Relaxed surfaces of Mg2ZnSeS2 (Cmc21)

Miller indices refer to the conventional cell with roughly a = 12.1 Å, b = 7.0 Å, c = 6.6 Å. A slab's termination, or an adsorbate's site, needn't be the most stable one. Unless it was free, the lattice is the bulk crystal's, which may come from another functional.

A (100) slab (8 Mg, 8 S, 4 Se and 4 Zn atoms), relaxed in r2SCAN with the first 8 atoms held:
24
Lattice="6.5319 0 0 0 6.9709 0 0 0 24.3569" pbc="T T F"
Mg 0 2.352 11.11
Mg 3.266 4.619 11.11
S 2.456 2.306 11.201
S 5.722 4.665 11.201
Se 5.622 1.1 13.156
Zn 3.165 1.219 13.156
Zn 6.431 5.752 13.156
Se 2.356 5.871 13.156
Se 2.4 2.273 7.001
Se 5.666 4.698 7.001
Zn 0.155 2.665 7.621
Zn 3.421 4.306 7.621
Mg 3.234 1.143 9.137
S 5.714 1.198 9.114
S 2.448 5.772 9.114
Mg 6.5 5.828 9.137
S 2.443 2.295 15.117
S 5.709 4.676 15.117
Mg 6.505 2.356 15.253
Mg 3.239 4.615 15.253
Mg 3.5 0.831 16.742
Mg 0.234 6.14 16.742
S 5.766 1.249 17.257
S 2.5 5.722 17.257

A (110) slab (8 Mg, 8 S, 4 Se and 4 Zn atoms), relaxed in r2SCAN:
24
Lattice="6.5319 0 0 0 6.9351 0 0 0 24.4705" pbc="T T F"
Se 2.341 4.751 7.007
S 5.731 2.261 7.141
Mg 3.43 2.591 7.601
Zn 0.155 4.21 7.708
Mg 6.482 1.055 9.091
S 5.673 5.669 9.197
Mg 3.192 5.769 9.18
S 2.411 1.163 9.274
Se 5.582 2.21 11.244
Zn 3.115 2.29 11.222
S 2.409 4.537 11.184
Mg 6.479 4.622 11.276
Se 2.316 1.15 13.227
Zn 6.381 1.07 13.248
Mg 3.213 5.673 13.195
S 5.675 5.758 13.286
S 5.677 2.197 15.196
Mg 6.458 4.526 15.291
S 2.407 4.626 15.274
Mg 3.216 2.305 15.38
Zn 3.421 6.085 16.762
Mg 0.164 0.769 16.87
S 2.465 1.099 17.329
Se 5.607 5.544 17.464

A (310) slab (12 Mg, 12 S, 6 Se and 6 Zn atoms), relaxed in r2SCAN:
36
Lattice="6.5319 0 0 0 12.0534 0 0 0 22.5049" pbc="T T F"
Se 5.667 3.933 6.997
S 5.754 7.987 7.066
S 5.771 12.051 7.115
Mg 3.51 12.014 7.671
Zn 3.489 4.026 7.776
Mg 3.536 7.985 7.771
Zn 6.287 1.94 8.229
Mg 6.465 9.996 8.177
Mg 6.449 6.016 8.26
Se 2.281 2.042 8.372
S 2.413 5.945 8.419
S 2.407 10.012 8.441
S 5.623 1.967 10.546
S 5.643 6.011 10.644
Se 5.556 9.934 10.642
Zn 3.094 10.052 10.73
Mg 3.176 1.968 10.808
Mg 3.184 5.916 10.776
Mg 6.45 0.007 11.729
Mg 6.442 3.955 11.696
Zn 6.36 7.925 11.775
Se 2.29 8.042 11.863
S 2.378 11.966 11.861
S 2.357 3.956 11.959
Se 5.547 3.882 14.133
S 5.673 7.965 14.064
S 5.679 12.032 14.086
Mg 3.183 11.961 14.245
Zn 3.021 3.983 14.276
Mg 3.199 7.981 14.328
Zn 0.223 1.898 14.729
Mg 0.27 9.992 14.734
Mg 0.244 5.963 14.834
S 2.505 5.925 15.39
S 2.488 9.99 15.439
Se 2.401 1.99 15.508

A (010) slab (12 Mg, 12 S, 6 Se and 6 Zn atoms), relaxed in r2SCAN:
36
Lattice="6.5319 0 0 0 11.9913 0 0 0 22.5756" pbc="T T F"
Se 2.384 0 6.95
S 2.498 4.027 7.116
S 2.498 7.964 7.116
Mg 0.239 3.945 7.678
Mg 0.239 8.046 7.678
Zn 0.252 0 7.85
Zn 3.027 5.996 8.165
Mg 3.181 2.017 8.282
Mg 3.181 9.974 8.282
S 5.68 1.93 8.436
S 5.68 10.062 8.436
Se 5.534 5.996 8.455
Se 2.276 5.996 10.576
S 2.382 1.942 10.663
S 2.382 10.049 10.663
Mg 6.455 2.04 10.79
Zn 6.358 5.996 10.816
Mg 6.455 9.951 10.79
Zn 3.092 0 11.76
Mg 3.189 3.955 11.785
Mg 3.189 8.036 11.785
S 5.648 4.054 11.913
S 5.648 7.938 11.913
Se 5.541 0 12
Se 2.268 0 14.12
S 2.414 4.066 14.139
S 2.414 7.925 14.139
Mg 6.447 3.978 14.294
Mg 6.447 8.013 14.294
Zn 6.293 0 14.411
Zn 3.517 5.996 14.726
Mg 3.505 2.05 14.898
Mg 3.505 9.941 14.898
S 5.764 1.969 15.459
S 5.764 10.022 15.459
Se 5.65 5.996 15.626
